Relaxed crystal structures

ScHf4N5 (R-3m), relaxed in r2SCAN:
{"group": "R-3m", "cell": {"a": 3.196, "c": 39.115}, "sites": [["Sc", "3a", 0, 0, 0], ["Hf", "6c", 0, 0, 0.2002], ["Hf", "6c", 0, 0, 0.3997], ["N", "3b", 0, 0, 0.5], ["N", "6c", 0, 0, 0.0998], ["N", "6c", 0, 0, 0.2995]]}

MoN (Fm-3m), no spin, relaxed in r2SCAN:
{"group": "Fm-3m", "cell": {"a": 4.324}, "sites": [["Mo", "4a", 0, 0, 0], ["N", "4b", 0.5, 0.5, 0.5]]}

WN (Fm-3m), no spin, relaxed in r2SCAN:
{"group": "Fm-3m", "cell": {"a": 4.332}, "sites": [["W", "4a", 0, 0, 0], ["N", "4b", 0.5, 0.5, 0.5]]}

SbN (Fm-3m), no spin, relaxed in r2SCAN:
{"group": "Fm-3m", "cell": {"a": 4.955}, "sites": [["Sb", "4a", 0, 0, 0], ["N", "4b", 0.5, 0.5, 0.5]]}
